Relaxed structures: amorphous SiO2/HfO2 with an oxide layer of 75% W and 25% Ta

Each slab has the added oxide between SiO2 below and HfO2 above. Learned potentials melted, quenched and relaxed it. DFT then relaxed only its middle, for up to 12 steps.

A slab (Hf24O119Si24Ta2W6), relaxed in r2SCAN:
175
Lattice="10.5 0 0 0 10.5 0 0 0 31" pbc="T T F"
O 9.397 2.346 5.476
O 0.727 4.237 5.51
O 8.346 4.826 5.483
O 1.41 1.772 5.946
Si 9.644 3.925 5.878
O 10.32 10.194 5.967
O 6.551 6.678 6.09
O 3.377 3.662 6.153
Si 10.37 1.303 6.262
Si 1.814 3.294 6.356
O 2.364 9.515 6.471
Si 7.235 5.285 6.6
O 6.019 4.172 6.745
O 4.699 8.564 6.695
Si 0.819 9.331 6.922
O 4.219 6.012 7.014
Si 4.443 4.417 7.137
Si 5.361 7.169 7.082
O 0.429 7.787 7.25
O 9.6 4.135 7.465
Si 3.451 9.07 7.599
O 9.992 1.498 7.844
O 1.483 3.366 7.954
O 7.773 5.666 8.109
O 2.749 7.837 8.437
O 0.869 9.965 8.422
Si 0.24 4.218 8.583
Si 1.226 7.245 8.599
O 5.928 7.349 8.61
O 4.053 10.207 8.602
O 4.112 3.984 8.662
O 0.948 5.666 8.695
Si 10.428 0.563 9.097
Si 7.238 6.669 9.261
O 9.083 10.387 9.633
O 5.207 1.74 9.691
O 8.21 7.907 9.661
O 6.531 9.972 9.72
Si 5.064 0.128 9.793
Si 4.274 3.036 9.93
O 9.872 3.759 9.866
O 0.857 7.723 10.117
Si 7.961 9.422 10.23
O 2.795 2.577 10.332
O 0.634 1.252 10.381
O 6.938 5.788 10.574
O 4.869 3.939 11.101
O 4.399 10.2 11.187
Si 1.597 2.187 11.294
Si 9.736 3.638 11.471
Si 1.194 7.815 11.699
O 8.1 9.412 11.847
O 0.795 3.487 11.876
O 2.237 9.024 12.027
O 8.89 4.856 12.076
Si 7.433 5.6 12.107
O 8.989 2.324 12.153
O 1.9 6.491 12.323
O 10.264 8.004 12.408
Si 3.759 9.429 12.442
O 2.164 1.518 12.631
Si 4.895 4.017 12.703
O 7.724 7.025 12.751
Si 8.735 8.281 12.846
O 6.307 4.791 12.956
O 4.653 8.227 13.03
O 4.65 2.493 13.267
O 3.635 4.81 13.297
Si 3.403 1.531 13.666
Si 2.523 5.901 13.703
O 3.81 10.479 13.701
W 8.798 2.271 14.046
O 8.78 8.682 14.388
O 7.247 2.807 14.473
O 1.325 5.228 14.57
O 3.224 6.965 14.696
O 8.925 0.643 14.755
O 10.005 3.359 14.757
O 6.278 9.293 14.839
W 4.776 8.053 15.01
O 2.82 1.957 15.126
O 8.963 5.854 15.127
W 10.381 5.203 15.791
O 5.826 6.842 15.843
Ta 7.867 9.625 15.778
O 4.033 8.977 16.227
O 7.249 0.712 16.734
O 0.45 6.729 16.787
W 2.956 2.323 16.927
O 9.498 9.065 16.857
O 2.357 3.915 17.115
O 9.952 4.221 17.201
O 7.041 8.536 17.227
O 4.729 2.21 17.306
O 7.312 3.735 17.253
O 1.917 1.21 17.812
Ta 6.698 2.153 17.796
W 6.575 6.839 17.788
O 5.202 5.692 17.981
O 8.187 6.113 18.014
W 0.029 8.116 18.022
O 1.412 9.129 18.206
O 8.354 2.116 18.921
Hf 8.699 4.177 18.947
O 9.521 8.896 19.439
O 0.243 6.805 19.466
O 6.046 1.902 19.631
O 0.173 4.002 19.626
O 6.304 7.295 19.557
O 3.319 4.231 19.819
O 6.781 4.47 19.807
O 3.511 9.492 19.794
Hf 1.821 0.241 19.858
O 3.405 1.496 19.879
O 3.243 6.718 19.913
O 6.827 9.851 19.916
O 10.465 1.084 19.967
Hf 4.977 5.463 20.12
Hf 8.643 0.206 20.184
Hf 1.647 5.344 20.202
Hf 5.027 0.19 20.34
O 8.712 3.847 21.105
O 1.393 9.165 21.141
Hf 10.439 2.747 21.29
Hf 6.813 3.003 21.304
Hf 10.181 7.914 21.314
Hf 3.271 8.119 21.31
Hf 3.352 2.856 21.379
Hf 6.873 8.203 21.398
O 5.074 4.022 21.624
O 1.689 1.41 21.743
O 8.427 1.466 21.735
O 1.585 3.968 21.697
O 8.491 6.812 21.72
O 5.077 9.225 21.738
O 8.661 9.336 21.688
O 1.45 6.672 21.801
O 5.126 6.719 21.766
O 5.08 1.483 21.873
O 3.308 2.617 23.443
O 6.808 2.619 23.444
O 10.302 2.621 23.446
O 3.307 7.869 23.455
O 6.808 7.871 23.457
O 10.3 7.872 23.458
O 3.309 0.09 23.641
O 6.81 0.09 23.644
O 10.309 0.092 23.644
O 3.31 5.343 23.647
O 6.811 5.344 23.649
O 10.31 5.345 23.651
Hf 1.559 1.206 23.927
Hf 5.061 1.205 23.927
Hf 8.559 1.208 23.929
Hf 1.559 6.458 23.941
Hf 5.061 6.457 23.94
Hf 8.559 6.461 23.944
Hf 3.31 3.868 25.029
Hf 6.811 3.868 25.032
Hf 10.31 3.869 25.033
Hf 3.309 9.124 25.036
Hf 6.809 9.123 25.038
Hf 10.308 9.125 25.039
O 1.558 2.575 25.397
O 5.059 2.574 25.399
O 8.558 2.576 25.404
O 1.556 7.829 25.411
O 5.058 7.828 25.412
O 8.556 7.829 25.419
O 1.563 5.016 25.463
O 5.06 5.015 25.462
O 8.561 5.017 25.465
O 1.56 10.271 25.458
O 5.058 10.271 25.458
O 8.559 10.272 25.461

A slab (Hf24O119Si24Ta2W6), relaxed in r2SCAN:
175
Lattice="10.5 0 0 0 10.5 0 0 0 31" pbc="T T F"
O 9.19 0.723 5.495
O 6.332 1.3 5.474
O 3.861 0.31 5.637
O 1.359 10.039 5.721
O 3.289 8.157 5.901
O 3.444 5.372 6.053
Si 7.74 1.018 6.248
Si 4.929 1.329 6.328
Si 2.856 9.693 6.283
Si 10.483 0.13 6.366
O 4.402 2.863 6.408
Si 3.821 6.833 6.68
O 5.456 6.79 6.697
Si 3.469 4.04 7.003
O 7.414 4.981 6.967
O 7.447 10.14 7.03
O 1.947 3.514 7.053
O 8.003 7.577 7.063
O 0.426 1.409 7.236
O 7.867 2.301 7.235
O 9.841 3.925 7.201
O 9.927 9.384 7.239
Si 6.879 6.454 7.392
Si 0.567 2.962 7.627
Si 8.284 3.799 7.663
Si 8.409 9.022 7.668
O 5.157 0.792 7.861
O 3.045 9.826 7.914
O 3.082 6.84 8.158
O 3.98 4.497 8.508
O 5.314 8.679 8.681
Si 4.472 10.071 8.687
O 6.716 6.516 9.011
O 0.556 2.949 9.245
O 8.104 3.951 9.255
O 8.279 9.181 9.26
Si 3.474 5.819 9.358
O 10.433 0.28 9.813
Si 5.773 7.56 9.793
O 8.117 1.405 10.063
Si 8.873 10.47 10.164
O 2.314 1.499 10.298
Si 0.705 1.669 10.252
O 4.533 6.642 10.282
O 4.248 10.317 10.259
O 2.309 5.46 10.436
Si 7.853 2.959 10.563
O 6.483 8.191 11.088
Si 3.262 0.62 11.25
O 6.337 2.894 11.161
O 4.078 3.967 11.499
O 0.024 2.032 11.647
O 8.633 9.826 11.628
O 8.736 3.584 11.762
Si 2.666 4.663 11.813
Si 7.715 8.571 12.041
O 2.202 10.168 12.044
Si 5.069 2.879 12.147
O 4.249 1.468 12.215
O 1.572 3.648 12.318
Si 10.368 3.589 12.301
O 10.372 5.3 12.255
O 8.64 7.297 12.344
O 0.732 7.841 12.436
Si 10.072 6.736 12.842
Si 1.842 8.902 12.95
O 3.013 5.634 13.118
O 3.305 8.178 13.098
O 7.006 9.099 13.416
O 7.631 1.558 13.576
O 5.364 3.33 13.696
O 10.072 3.191 13.951
O 5.563 7.008 14.107
W 3.82 6.819 14.247
O 9.954 6.62 14.475
O 1.379 9.32 14.452
W 8.464 2.618 14.609
O 7.416 4.033 14.97
W 6.5 8.809 15.141
O 4.86 9.178 15.468
Ta 5.45 3.762 15.553
O 1.348 5.165 15.629
O 4.141 5.322 15.572
O 2.848 7.554 15.583
O 3.724 2.962 15.726
Si 0.122 6.195 15.868
O 7.296 10.213 15.913
O 2.179 0.544 16.12
O 7.238 7.473 16.133
O 8.443 1.807 16.22
W 1.664 9.06 16.316
O 0.528 7.582 16.622
Ta 2.737 4.304 16.696
O 6.028 2.464 16.936
O 9.524 5.531 16.926
O 6.167 5.035 17.107
O 0.255 9.994 17.098
O 10.441 2.449 17.339
W 1.219 1.216 17.522
W 7.288 0.838 17.595
Hf 7.702 6.181 17.622
O 2.471 2.554 17.758
O 2.715 9.052 17.762
O 3.923 4.608 18.14
O 6.038 10.187 18.087
O 1.43 4.771 18.158
O 8.64 10.498 18.325
Hf 10.04 4.2 18.715
Hf 5.927 3.771 18.845
O 7.971 4.521 18.814
O 7.677 7.726 18.979
O 1.498 0.507 19.178
O 7.227 1.994 19.187
O 4.212 7.694 19.532
O 4.337 2.6 19.636
Hf 2.626 3.799 19.691
O 0.739 8.287 19.721
O 0.728 2.963 19.833
Hf 5.97 8.773 19.81
Hf 2.668 9.177 19.93
Hf 9.245 8.928 19.973
O 10.205 5.567 20.063
O 4.541 10.178 20.169
O 5.438 5.058 20.291
O 7.42 9.887 20.68
O 9.769 0.153 20.789
O 2.498 5.438 20.813
Hf 4.333 6.456 21.14
Hf 0.782 6.765 21.141
Hf 4.194 1.341 21.197
Hf 7.878 1.315 21.164
Hf 0.776 1.411 21.157
O 2.393 0.101 21.385
O 6.061 2.13 21.636
O 9.446 2.485 21.649
O 2.578 2.652 21.56
O 5.821 7.82 21.57
O 2.58 7.865 21.58
O 9.57 7.873 21.607
O 0.768 1.341 23.274
O 4.265 1.342 23.276
O 7.767 1.342 23.275
O 0.769 6.593 23.278
O 4.266 6.591 23.279
O 7.764 6.593 23.279
O 0.766 3.863 23.467
O 4.266 3.864 23.471
O 7.767 3.864 23.469
O 0.766 9.113 23.469
O 4.269 9.116 23.468
O 7.765 9.114 23.472
Hf 2.516 2.746 23.759
Hf 6.016 2.747 23.759
Hf 9.516 2.746 23.759
Hf 2.517 7.996 23.762
Hf 6.015 7.995 23.765
Hf 9.516 7.996 23.763
Hf 0.767 0.081 24.855
Hf 4.268 0.081 24.857
Hf 7.767 0.079 24.858
Hf 0.767 5.329 24.857
Hf 4.266 5.33 24.86
Hf 7.766 5.33 24.858
O 2.515 1.37 25.232
O 6.017 1.364 25.227
O 9.516 1.366 25.228
O 2.516 6.62 25.235
O 6.013 6.615 25.234
O 9.517 6.617 25.232
O 2.514 4.178 25.286
O 6.017 4.175 25.288
O 9.517 4.176 25.287
O 2.518 9.43 25.285
O 6.016 9.424 25.294
O 9.517 9.426 25.29

A slab (Hf24O119Si24Ta2W6), relaxed in r2SCAN:
175
Lattice="10.5 0 0 0 10.5 0 0 0 31" pbc="T T F"
O 3.067 4.83 5.466
O 4.667 7.1 5.534
O 5.625 4.54 5.586
O 2.52 8.545 5.661
O 5.421 1.825 5.847
O 1.335 2.779 5.875
O 0.708 10.421 5.918
Si 4.436 5.567 5.98
O 0.04 7.7 5.996
O 4.965 9.688 5.979
O 9.241 5.176 6.106
O 7.597 3.036 6.345
Si 4.02 8.399 6.27
O 3.071 0.876 6.367
Si 1.106 8.886 6.378
Si 1.522 1.25 6.481
Si 5.995 3.208 6.451
Si 2.011 4.146 6.508
Si 4.64 0.647 6.612
Si 10.241 6.297 6.774
O 1.077 5.396 6.962
Si 8.636 4.002 7.076
O 4.352 5.691 7.601
O 9.753 3.099 7.817
O 2.792 3.655 7.861
O 3.855 8.33 7.9
O 1.115 1.322 8.026
O 5.402 3.393 7.975
O 1.316 8.785 8.005
O 5.012 0.699 8.196
O 7.817 4.798 8.232
O 9.558 6.74 8.193
Si 4.153 4.334 8.46
Si 10.461 2.067 8.834
Si 2.661 8.774 8.922
Si 8.626 5.834 9.162
O 9.267 1.132 9.381
O 3.075 10.133 9.638
Si 4.576 0.259 9.683
O 4.116 4.741 10.005
O 0.498 2.921 10.093
O 7.93 6.962 10.073
O 2.144 7.715 10.079
O 9.718 5.17 10.205
O 5.553 9.633 10.359
O 4.359 1.662 10.475
O 8.779 9.519 10.487
Si 8.777 0.585 10.829
O 8.389 3.223 10.927
O 5.269 7.015 10.873
Si 9.911 3.77 10.965
Si 8.615 8.049 11.094
Si 4.944 5.479 11.203
O 7.326 1.089 11.441
O 6.252 4.548 11.423
Si 1.328 7.439 11.474
O 10.172 7.641 11.516
Si 5.744 8.453 11.5
O 1.582 5.83 11.83
O 9.898 0.972 11.947
Si 3.789 1.905 11.992
W 6.879 2.876 12.057
O 2.733 3.161 12.089
O 7.28 8.271 12.064
O 3.238 0.471 12.488
O 10.407 3.509 12.515
O 4.021 5.379 12.537
O 2.062 8.471 12.523
Si 2.538 4.726 12.571
O 5.18 2.362 12.728
O 4.718 8.808 12.692
Si 10.34 1.986 13.144
Si 3.268 9.441 13.075
O 7.602 3.265 13.52
O 1.165 1.379 13.901
O 1.974 4.66 14.116
O 9.428 1.752 14.472
O 3.207 9.488 14.689
O 6.959 0.648 14.786
O 0.32 9.345 14.77
W 0.19 0.456 15.325
O 10.069 5.792 15.251
W 1.399 5.22 15.768
O 1.939 6.873 16.079
O 4.727 7.169 16.067
Hf 3.234 8.487 16.344
O 9.148 0.178 16.39
W 7.262 0.376 16.424
O 7.301 6.573 16.599
O 1.315 0.707 16.702
O 6.954 9.131 16.698
O 2.562 4.297 16.779
Ta 8.998 5.824 16.832
O 5.595 1.053 17.042
O 0.233 4.492 17.119
W 5.86 7.649 17.496
O 4.672 9.101 17.664
O 8.289 4.322 17.848
O 7.916 1.729 17.86
O 9.809 7.05 17.904
O 1.947 9.002 17.878
O 2.982 1.993 18.215
O 10.495 2.093 18.479
O 4.607 6.593 18.534
Hf 1.657 3.752 18.643
Ta 4.763 1.165 18.746
Hf 1.527 0.559 18.782
W 8.86 2.893 18.832
O 1.802 5.903 18.958
O 6.828 7.578 19.043
Hf 0.896 7.712 19
O 5.514 2.65 19.423
O 6.083 0.043 19.611
O 0.119 9.678 19.605
O 3.293 0.028 19.741
O 10.213 4.251 19.696
O 3.225 4.202 19.948
O 6.546 5.039 19.882
Hf 3.63 6.191 20.128
O 1.617 2.178 20.378
O 8.08 2.725 20.433
O 2.475 7.805 20.474
O 10.362 7.267 20.798
Hf 6.677 6.658 20.954
O 5.107 8.021 21.12
Hf 6.198 3.597 21.154
Hf 10.131 5.356 21.296
O 7.983 8.186 21.303
Hf 6.537 9.696 21.309
Hf 9.847 9.238 21.426
Hf 3.189 9.402 21.419
Hf 2.775 3.212 21.598
O 4.598 2.635 21.804
O 4.947 5.418 21.775
O 8.362 0.079 21.852
O 1.483 5.025 21.919
O 8.207 5.41 21.898
O 1.316 10.099 21.916
O 4.806 10.476 21.998
O 3.061 3.995 23.541
O 6.561 3.997 23.539
O 10.064 3.997 23.539
O 3.061 9.246 23.539
O 6.563 9.247 23.536
O 10.063 9.247 23.538
O 3.063 1.274 23.733
O 6.562 1.273 23.732
O 10.064 1.274 23.732
O 3.063 6.522 23.736
O 6.564 6.523 23.732
O 10.064 6.524 23.733
Hf 1.312 0.161 24.023
Hf 4.812 0.16 24.021
Hf 8.313 0.161 24.021
Hf 1.312 5.41 24.024
Hf 4.813 5.409 24.024
Hf 8.313 5.41 24.023
Hf 3.063 2.745 25.123
Hf 6.563 2.745 25.122
Hf 10.064 2.745 25.122
Hf 3.064 7.996 25.123
Hf 6.564 7.996 25.12
Hf 10.063 7.997 25.122
O 1.314 1.598 25.547
O 4.813 1.6 25.547
O 8.312 1.598 25.546
O 1.31 4.04 25.499
O 4.812 4.041 25.498
O 8.313 4.039 25.495
O 1.313 6.849 25.548
O 8.313 6.849 25.547
O 4.814 6.851 25.546
O 1.311 9.291 25.496
O 4.814 9.291 25.495
O 8.311 9.29 25.493

A slab (Hf24O119Si24Ta2W6), relaxed in r2SCAN:
175
Lattice="10.5 0 0 0 10.5 0 0 0 31" pbc="T T F"
O 4.816 9.271 5.466
O 5.303 1.534 5.592
O 2.946 6.941 5.689
O 7.318 10.379 5.677
O 1.127 8.597 5.78
O 5.71 4.229 5.893
Si 5.718 0.02 6.04
O 1.994 0.681 6.11
O 5.503 6.865 6.174
Si 4.252 7.87 6.182
O 0.053 6.23 6.256
O 3.381 3.003 6.44
O 7.854 5.862 6.392
Si 1.434 7.113 6.375
O 9.991 10.393 6.383
O 0.699 2.908 6.55
Si 5.011 2.874 6.474
Si 1.025 9.971 6.609
Si 8.499 0.38 6.689
O 8.59 2.023 6.667
Si 6.28 5.552 6.681
Si 2.096 2.129 6.866
Si 9.253 5.872 7.224
Si 9.8 2.844 7.397
O 3.852 8.416 7.649
O 5.594 0.103 7.663
O 9.397 4.352 7.763
O 5.571 2.79 8.019
O 1.685 7.072 7.995
O 1.512 9.627 8.139
O 8.112 10.235 8.133
O 6.005 5.307 8.282
O 2.183 1.842 8.47
O 9.069 6.907 8.488
Si 2.499 8.381 8.53
O 10.091 1.973 8.733
Si 6.66 10.375 8.845
Si 5.738 3.947 9.158
Si 0.981 1.769 9.567
O 6.137 9.041 9.583
O 9.481 9.088 9.946
O 6.848 1.015 9.982
O 4.398 3.778 10.046
Si 9.061 7.52 10.001
O 2.868 8.38 10.083
O 6.987 3.882 10.22
O 0.883 0.406 10.443
O 1.2 2.999 10.594
O 10.312 6.828 10.807
O 3.899 6.048 10.911
O 7.637 7.485 10.887
Si 6.385 8.572 11.112
Si 10.162 10.042 11.066
Si 3.463 7.529 11.329
Si 4.196 4.568 11.444
Si 7.462 0.813 11.483
O 9.076 0.64 11.563
O 4.935 8.139 11.76
Si 7.024 3.787 11.862
O 6.842 9.882 11.985
Si 1.544 3.249 12.141
Si 0.494 7.414 12.187
O 0.139 9.015 12.25
O 7.114 2.196 12.265
O 2.923 4.079 12.29
O 5.567 4.407 12.322
O 2.136 7.334 12.291
O 8.285 4.637 12.466
O 1.813 1.835 12.88
O 0.326 3.999 12.853
O 10.228 6.487 13.304
Si 9.629 4.956 13.351
O 3.041 9.881 13.951
O 4.105 1.959 14.268
W 2.492 0.927 14.377
O 8.352 10.147 14.517
O 0.497 0.481 14.588
O 6.806 3.564 14.802
O 9.334 4.598 14.919
W 9.476 0.394 15.542
Ta 5.247 2.824 15.558
O 9.065 2.136 15.664
O 2.447 1.091 16.178
O 4.165 4.158 16.192
W 8.207 3.868 16.258
O 7.546 5.512 16.595
O 4.97 1.274 16.698
O 10.323 9.601 16.753
O 6.773 2.782 17.023
O 4.968 6.865 17.224
O 8.215 0.228 17.358
Hf 3.725 5.427 17.71
O 2.33 9.349 17.71
Hf 3.424 0.559 17.935
O 8.985 3.708 17.892
O 1.842 4.176 17.896
O 2.112 6.769 17.966
O 8.231 8.008 17.991
Hf 6.638 6.427 18.127
Hf 6.421 1.081 18.245
O 5.162 9.88 18.227
W 9.31 9.388 18.264
O 5.406 4.788 18.632
O 2.02 1.834 18.81
W 2.108 8.17 19.033
O 0.225 8.312 19.023
O 4.596 1.737 19.253
W 1.675 3.486 19.517
O 9.707 0.057 19.605
O 3.825 7.504 19.688
O 6.968 2.627 19.781
O 3.206 4.917 19.783
O 7.521 5.407 19.829
O 6.574 7.614 19.783
O 0.115 5 19.909
O 6.88 10.44 19.915
O 3.244 9.957 19.965
Hf 8.807 3.79 20.122
O 0.129 2.613 20.201
Hf 5.241 9.083 20.157
Hf 4.97 3.543 20.273
O 2.911 2.88 20.903
O 1.678 7.534 20.929
Hf 10.212 0.919 21.416
Hf 3.468 0.968 21.406
Hf 0.054 6.311 21.43
Hf 3.512 6.335 21.418
Ta 7.119 6.571 21.404
Hf 7.004 1.21 21.482
O 8.711 7.486 21.488
O 8.69 2.351 21.595
O 5.186 5.011 21.731
O 5.254 2.25 21.787
O 5.311 7.519 21.794
O 1.61 0.246 21.877
O 8.721 5.012 21.889
O 5.146 10.255 21.853
O 1.736 5.239 21.996
O 8.637 10.353 21.992
O 3.446 0.999 23.543
O 6.942 0.996 23.544
O 10.446 0.995 23.549
O 3.448 6.249 23.551
O 6.944 6.246 23.553
O 10.443 6.245 23.553
O 3.441 3.723 23.745
O 6.942 3.721 23.745
O 10.447 3.718 23.744
O 3.442 8.974 23.748
O 6.944 8.968 23.743
O 10.443 8.97 23.74
Hf 1.693 4.834 24.038
Hf 5.192 4.836 24.038
Hf 8.695 4.835 24.035
Hf 1.692 10.086 24.03
Hf 5.195 10.083 24.031
Hf 8.693 10.084 24.03
Hf 3.443 2.246 25.13
Hf 6.941 2.248 25.128
Hf 10.444 2.249 25.131
Hf 3.443 7.499 25.135
Hf 6.944 7.497 25.135
Hf 10.444 7.502 25.132
O 1.701 0.953 25.503
O 5.195 0.953 25.502
O 8.686 0.956 25.5
O 1.7 6.206 25.507
O 5.194 6.203 25.512
O 8.695 6.205 25.509
O 1.692 3.393 25.563
O 5.189 3.393 25.559
O 8.695 3.395 25.555
O 1.689 8.646 25.557
O 5.195 8.643 25.556
O 8.694 8.647 25.556

A slab (Hf24O119Si24Ta2W6), relaxed in r2SCAN:
175
Lattice="10.5 0 0 0 10.5 0 0 0 30" pbc="T T F"
O 3.835 1.949 5.072
O 5.42 7.312 5.07
O 7.179 9.641 5.232
O 4.566 9.791 5.154
O 4.214 4.76 5.318
O 2.009 0.063 5.505
O 2.869 7.014 5.609
O 0.617 8.298 5.562
Si 5.799 8.831 5.636
O 9.753 10.49 5.563
Si 3.579 0.453 5.715
O 0.619 5.64 5.698
Si 4.319 6.324 5.814
O 7.817 1.751 5.921
Si 3.627 3.347 5.917
Si 8.202 0.136 6.044
O 2.006 3.444 6.095
Si 0.658 9.84 6.06
O 9.778 3.491 6.205
Si 1.352 7.005 6.158
Si 0.667 4.243 6.528
Si 8.435 2.931 6.905
O 5.976 8.555 7.229
O 3.978 0.544 7.293
O 4.425 3.103 7.313
O 7.401 4.099 7.428
O 4.625 6.351 7.416
O 8.092 10.269 7.638
O 0.725 9.852 7.669
O 1.272 7.04 7.791
O 0.771 4.534 8.126
Si 4.677 1.736 8.151
Si 5.634 7.336 8.242
O 8.822 2.155 8.272
O 6.238 1.427 8.475
Si 7.788 0.97 8.687
O 6.863 6.361 8.692
Si 7.345 4.851 8.925
Si 1.337 5.852 8.892
Si 1.344 9.665 9.135
O 2.736 8.814 9.207
O 3.994 2 9.592
O 2.797 5.663 9.585
O 1.835 0.564 9.742
O 8.754 5.043 9.69
O 5.055 7.823 9.652
O 0.177 8.943 9.99
O 6.468 4.059 10.057
O 7.853 0.538 10.224
O 0.461 6.132 10.204
Si 3.954 8.808 10.276
O 10.195 1.524 10.455
O 4.753 10.19 10.552
Si 9.548 5.769 10.893
Si 4.394 1.197 10.967
O 1.786 3.72 10.97
Ta 1.475 1.867 11.12
Si 2.807 4.992 11.076
Si 8.988 0.887 11.325
Si 5.692 3.701 11.427
O 4.271 4.436 11.36
O 9.067 7.267 11.373
Si 10.063 8.576 11.442
O 5.589 2.087 11.605
O 3.386 8.328 11.708
O 3.126 1.266 11.954
O 9.372 9.936 12
O 9.694 4.716 12.135
O 8.591 2.106 12.332
O 2.386 6.013 12.277
O 0.794 8.179 12.429
Si 2.283 7.596 12.622
O 0.645 1.784 12.771
O 6.233 4.186 12.92
Ta 9.881 3.203 13.323
O 7.189 0.109 13.576
O 1.097 3.7 14.168
O 2.635 7.986 14.182
O 3.761 4.26 14.384
W 5.56 3.643 14.608
O 9.385 1.713 14.799
O 9.146 4.066 14.899
O 7.001 2.472 14.957
W 7.72 0.717 15.06
O 4.562 2.089 15.218
W 2.261 4.228 15.524
O 8.894 9.704 15.461
O 3.752 10.082 15.549
O 1.897 5.862 15.599
O 5.989 4.791 15.762
W 2.396 8.836 15.829
O 6.241 0.274 16.146
O 0.608 7.844 16.057
Si 4.677 0.794 16.183
O 1.217 10.13 16.341
W 9.399 3.026 16.448
O 0.649 3.31 16.634
W 9.929 9.013 16.765
O 8.631 1.4 17.081
O 3.117 4.002 17.138
O 3.093 7.989 17.177
O 8.765 7.791 17.316
O 8.472 4.196 17.376
O 4.146 1.165 17.631
O 9.987 9.824 18.417
O 9.828 2.593 19.051
O 1.885 6.07 19.094
O 4.396 6.063 19.058
O 4.541 9.393 19.128
Hf 8.529 0.865 19.247
O 7.245 2.494 19.176
Hf 3.097 4.428 19.151
O 9.662 5.946 19.186
O 7.16 5.962 19.189
O 2.009 9.498 19.164
O 7.46 9.513 19.189
Hf 3.261 0.604 19.324
O 2.257 2.463 19.256
Hf 8.392 7.576 19.374
Hf 3.305 7.755 19.435
Hf 8.549 4.255 19.491
O 4.727 3.989 20.35
O 4.764 0.887 20.624
Hf 0.712 2.516 20.601
Hf 5.765 5.939 20.598
Hf 0.591 6.018 20.636
O 9.958 7.928 20.633
Hf 5.944 9.478 20.591
O 9.979 0.698 20.675
Hf 6 2.476 20.718
Hf 0.672 9.548 20.658
O 4.735 7.716 20.923
O 10 4.218 20.952
O 2.006 4.325 21.021
O 2.001 0.722 21.12
O 7.29 0.748 21.082
O 7.214 4.255 21.132
O 1.994 7.75 21.097
O 7.218 7.726 21.078
O 0.85 2.495 22.761
O 6.096 2.511 22.759
O 0.854 5.998 22.762
O 6.099 6.001 22.759
O 0.847 9.504 22.755
O 6.097 9.499 22.752
O 8.629 5.999 22.949
O 3.374 9.504 22.947
O 3.374 2.505 22.959
O 8.624 2.505 22.954
O 3.377 6.002 22.955
O 8.621 9.5 22.958
Hf 2.259 0.753 23.241
Hf 7.512 0.753 23.241
Hf 2.261 4.253 23.247
Hf 7.508 4.253 23.244
Hf 7.51 7.748 23.24
Hf 2.261 7.753 23.239
Hf 4.845 2.505 24.345
Hf 10.095 2.5 24.343
Hf 4.846 6.003 24.345
Hf 10.094 5.999 24.342
Hf 4.845 9.502 24.335
Hf 10.097 9.5 24.34
O 0.888 0.748 24.715
O 6.138 0.754 24.707
O 0.888 4.248 24.716
O 6.139 4.256 24.719
O 0.889 7.755 24.709
O 6.139 7.753 24.712
O 3.698 0.751 24.766
O 8.948 0.754 24.768
O 3.697 4.256 24.776
O 8.947 4.253 24.77
O 8.948 7.746 24.768
O 3.698 7.757 24.766
